Relaxed surfaces of MgSb2 (I4122)

Miller indices refer to the conventional cell with roughly a = 8.6 Å, c = 5.0 Å. A slab's termination, or an adsorbate's site, needn't be the most stable one. Unless it was free, the lattice is the bulk crystal's, which may come from another functional.

A (110) slab (24 Mg and 48 Sb atoms), relaxed in r2SCAN+rVV10:
72
Lattice="9.9793 0 0 4.9897 12.1528 0 0 0 32.5491" pbc="T T F"
Mg 6.867 0.635 8.68
Mg 8.086 11.527 8.683
Sb 9.518 1.343 8.799
Sb 4.309 1.906 8.772
Sb 6.71 7.265 8.847
Sb 10.645 10.255 8.776
Sb 5.434 10.818 8.8
Sb 3.346 4.605 8.864
Sb 8.252 4.894 8.852
Sb 11.608 7.556 8.872
Mg 11.239 3.22 10.214
Mg 3.715 8.943 10.219
Mg 6.389 3.428 10.356
Mg 8.564 8.733 10.359
Sb 3.122 1.315 11.376
Sb 8.141 1.321 11.353
Sb 6.813 10.843 11.355
Sb 11.833 10.85 11.379
Sb 9.295 4.818 11.495
Sb 5.665 7.344 11.488
Sb 4.29 4.8 11.563
Sb 10.662 7.365 11.572
Mg 4.98 0.005 13.122
Mg 9.974 0.009 13.149
Mg 7.48 6.087 13.289
Mg 12.466 6.078 13.32
Sb 1.879 1.289 14.884
Sb 6.848 1.289 14.884
Sb 8.109 10.876 14.89
Sb 13.076 10.876 14.879
Sb 5.61 4.806 15.048
Sb 4.368 7.362 15.047
Sb 10.586 4.804 15.06
Sb 9.348 7.358 15.061
Mg 3.704 3.044 16.249
Mg 8.671 3.044 16.249
Mg 6.274 9.126 16.243
Mg 11.264 9.115 16.256
Sb 0.607 1.285 17.438
Sb 14.338 10.883 17.437
Sb 5.61 1.282 17.45
Sb 9.358 10.879 17.451
Sb 6.848 4.8 17.614
Sb 11.858 4.799 17.614
Sb 3.119 7.365 17.609
Sb 8.086 7.365 17.619
Mg 2.487 0.011 19.178
Mg 7.48 0.002 19.209
Mg 9.974 6.08 19.349
Mg 4.98 6.083 19.376
Sb 4.29 1.288 20.935
Sb 5.673 10.876 20.926
Sb 9.295 1.27 21.003
Sb 10.654 10.897 21.011
Sb 3.122 4.774 21.122
Sb 8.141 4.767 21.145
Sb 6.843 7.391 21.119
Sb 11.803 7.398 21.144
Mg 6.389 2.66 22.142
Mg 13.553 9.508 22.139
Mg 1.26 2.868 22.284
Mg 8.704 9.298 22.279
Sb 8.252 1.194 23.647
Sb 3.346 1.483 23.634
Sb 6.618 10.685 23.626
Sb 4.309 4.182 23.726
Sb 9.518 4.745 23.7
Sb 10.424 7.423 23.698
Sb 5.655 7.986 23.722
Sb 11.7 10.977 23.651
Mg 6.867 5.453 23.819
Mg 3.096 6.714 23.816
